Relaxed structures: P63/mmc NiSb(10-10) on P-3m1 ZrS2(0001)

4 cells of NiSb(10-10) on 7 of ZrS2(0001), with [1-21-3] along [1-100]; the film is strained by +3.7% and −1.0% in the plane and −0.9% along its normal. The learned potential PET-MAD placed the film on the substrate, for up to three pairs of terminations. DFT then relaxed up to 6 Å on each side of the interface, with the rest of the substrate held and the rest of the film rigid, and the same atoms of each slab alone.

The interface (32 Ni, 56 S, 32 Sb and 28 Zr atoms), relaxed in r2SCAN+rVV10:
148
Lattice="0 6.3703 0 -12.8726 -3.1851 0 0 0 50.4" pbc="T T F"
S -11.035 -2.131 7.653
S -9.196 1.054 7.653
S -5.518 1.054 7.653
S -1.84 1.054 7.653
S -7.357 4.239 7.653
S -3.679 4.239 7.653
S -0.001 4.239 7.653
Zr -11.037 -0.012 9.092
Zr -7.359 -0.012 9.092
Zr -3.682 -0.012 9.092
Zr -9.198 3.173 9.092
Zr -5.521 3.173 9.092
Zr -1.843 3.173 9.092
Zr -0.004 6.358 9.092
S -9.195 -1.066 10.525
S -5.517 -1.066 10.525
S -11.034 2.119 10.525
S -7.356 2.119 10.525
S -3.678 2.119 10.525
S 0 2.119 10.525
S -1.839 5.305 10.525
S -11.034 -2.123 13.447
S -9.195 1.062 13.447
S -5.517 1.062 13.447
S -1.839 1.062 13.447
S -7.356 4.247 13.447
S -3.678 4.247 13.447
S 0 4.247 13.447
Zr -11.034 0 14.888
Zr -7.356 0 14.888
Zr -3.678 0 14.888
Zr 0 0 14.888
Zr -9.195 3.185 14.888
Zr -5.517 3.185 14.888
Zr -1.839 3.185 14.888
S -9.195 -1.062 16.329
S -5.517 -1.062 16.329
S -11.034 2.123 16.329
S -7.356 2.123 16.329
S -3.678 2.123 16.329
S 0 2.123 16.329
S -1.839 5.309 16.329
S -11.034 -2.123 19.304
S -9.195 1.062 19.304
S -5.517 1.062 19.304
S -1.839 1.062 19.304
S -7.356 4.247 19.304
S -3.678 4.247 19.304
S 0 4.247 19.304
Zr -11.034 0 20.744
Zr -7.356 0 20.744
Zr -3.678 0 20.744
Zr 0 0 20.744
Zr -9.195 3.185 20.744
Zr -5.517 3.185 20.744
Zr -1.839 3.185 20.744
S -9.195 -1.062 22.185
S -5.517 -1.062 22.185
S -11.034 2.123 22.185
S -7.356 2.123 22.185
S -3.678 2.123 22.185
S 0 2.123 22.185
S -1.839 5.309 22.185
S -7.35 4.247 25.043
S -11.043 -2.119 25.06
S -12.87 1.066 25.077
S -9.208 1.057 25.055
S -5.5 1.061 25.053
S -1.829 1.067 25.075
S -3.665 4.252 25.062
Zr -11.033 0.005 26.505
Zr -7.357 -0.009 26.461
Zr -3.678 0.015 26.492
Zr -12.869 3.183 26.517
Zr -9.206 3.192 26.47
Zr -5.509 3.194 26.483
Zr -1.844 3.19 26.503
S -9.184 -1.066 27.944
S -5.531 -1.062 27.94
S -7.355 2.125 27.903
S -12.86 -1.061 27.96
S -11.021 2.131 27.973
S -3.684 2.131 27.968
S -1.84 5.314 27.956
Sb -10.606 -1.893 30.82
Sb -4.121 -0.277 30.821
Sb -0.921 3.7 30.835
Sb -7.376 2.094 30.853
Ni -6.554 -0.056 31.931
Ni -11.396 0.267 31.933
Ni -0.126 1.535 31.95
Ni -4.963 1.872 31.924
Ni -9.773 2.327 31.927
Ni -3.332 3.932 31.926
Ni -8.178 4.254 31.923
Ni -1.732 5.854 31.953
Sb -8.983 0.095 32.818
Sb -2.546 1.707 32.818
Sb -12.186 2.496 32.817
Sb -5.748 4.103 32.813
Sb -12.191 -0.688 34.132
Sb -5.757 0.908 34.126
Sb -8.973 3.291 34.124
Sb -2.544 4.886 34.13
Ni -9.772 -0.88 35.18
Ni -3.338 0.715 35.185
Ni -8.177 1.095 35.188
Ni -1.742 2.691 35.182
Ni -6.555 3.104 35.186
Ni -11.395 3.484 35.185
Ni -0.119 4.694 35.183
Ni -4.96 5.078 35.18
Sb -7.366 -1.086 36.273
Sb -0.93 0.507 36.273
Sb -10.585 1.303 36.273
Sb -4.148 2.896 36.273
Sb -10.584 -1.882 37.426
Sb -4.148 -0.29 37.426
Sb -7.366 2.099 37.426
Sb -0.93 3.692 37.426
Ni -6.556 -0.084 38.52
Ni -11.395 0.3 38.519
Ni -0.119 1.509 38.52
Ni -4.959 1.893 38.519
Ni -9.774 2.305 38.52
Ni -3.337 3.898 38.52
Ni -8.177 4.282 38.519
Ni -1.74 5.874 38.519
Sb -8.975 0.107 39.556
Sb -2.539 1.7 39.556
Sb -12.193 2.496 39.556
Sb -5.757 4.089 39.556
Sb -12.191 -0.69 40.873
Sb -5.755 0.903 40.873
Sb -8.973 3.292 40.873
Sb -2.537 4.884 40.873
Ni -9.78 -0.851 41.751
Ni -3.344 0.742 41.751
Ni -8.167 1.063 41.75
Ni -1.73 2.655 41.75
Ni -6.562 3.131 41.751
Ni -11.385 3.452 41.75
Ni -0.126 4.723 41.751
Ni -4.949 5.044 41.75
Sb -7.364 -1.089 42.873
Sb -0.927 0.503 42.873
Sb -10.582 1.3 42.873
Sb -4.146 2.892 42.873

The strained slab of P63/mmc NiSb(10-10) alone (32 Ni and 32 Sb atoms), relaxed in r2SCAN+rVV10:
64
Lattice="0 6.3703 0 -12.8726 -3.1851 0 0 0 25.6" pbc="T T F"
Sb -10.584 -1.882 6.758
Sb -4.148 -0.289 6.757
Sb -7.366 2.1 6.757
Sb -0.929 3.692 6.757
Ni -6.556 -0.051 7.891
Ni -11.394 0.269 7.891
Ni -0.12 1.542 7.891
Ni -4.958 1.861 7.891
Ni -9.774 2.338 7.891
Ni -3.338 3.93 7.891
Ni -8.176 4.25 7.891
Ni -1.74 5.843 7.891
Sb -8.975 0.109 8.758
Sb -2.539 1.701 8.758
Sb -12.193 2.498 8.758
Sb -5.757 4.09 8.758
Sb -12.194 -0.687 10.087
Sb -5.757 0.905 10.087
Sb -8.975 3.294 10.087
Sb -2.539 4.887 10.087
Ni -9.774 -0.877 11.134
Ni -3.338 0.715 11.134
Ni -8.177 1.095 11.133
Ni -1.741 2.688 11.133
Ni -6.556 3.104 11.134
Ni -11.395 3.484 11.133
Ni -0.12 4.697 11.134
Ni -4.959 5.077 11.133
Sb -7.367 -1.085 12.222
Sb -0.931 0.507 12.222
Sb -10.585 1.304 12.222
Sb -4.149 2.896 12.222
Sb -10.585 -1.882 13.375
Sb -4.149 -0.289 13.375
Sb -7.367 2.1 13.375
Sb -0.93 3.692 13.375
Ni -6.556 -0.083 14.469
Ni -11.395 0.301 14.468
Ni -0.12 1.509 14.469
Ni -4.959 1.893 14.468
Ni -9.774 2.306 14.469
Ni -3.338 3.898 14.469
Ni -8.177 4.282 14.468
Ni -1.741 5.875 14.468
Sb -8.975 0.108 15.505
Sb -2.539 1.7 15.505
Sb -12.194 2.497 15.505
Sb -5.757 4.089 15.505
Sb -12.192 -0.689 16.822
Sb -5.755 0.903 16.822
Sb -8.974 3.292 16.822
Sb -2.537 4.885 16.822
Ni -9.781 -0.85 17.7
Ni -3.344 0.742 17.7
Ni -8.167 1.063 17.7
Ni -1.731 2.656 17.7
Ni -6.562 3.131 17.7
Ni -11.385 3.452 17.7
Ni -0.126 4.724 17.7
Ni -4.949 5.045 17.7
Sb -7.364 -1.089 18.822
Sb -0.928 0.504 18.822
Sb -10.582 1.3 18.822
Sb -4.146 2.893 18.822
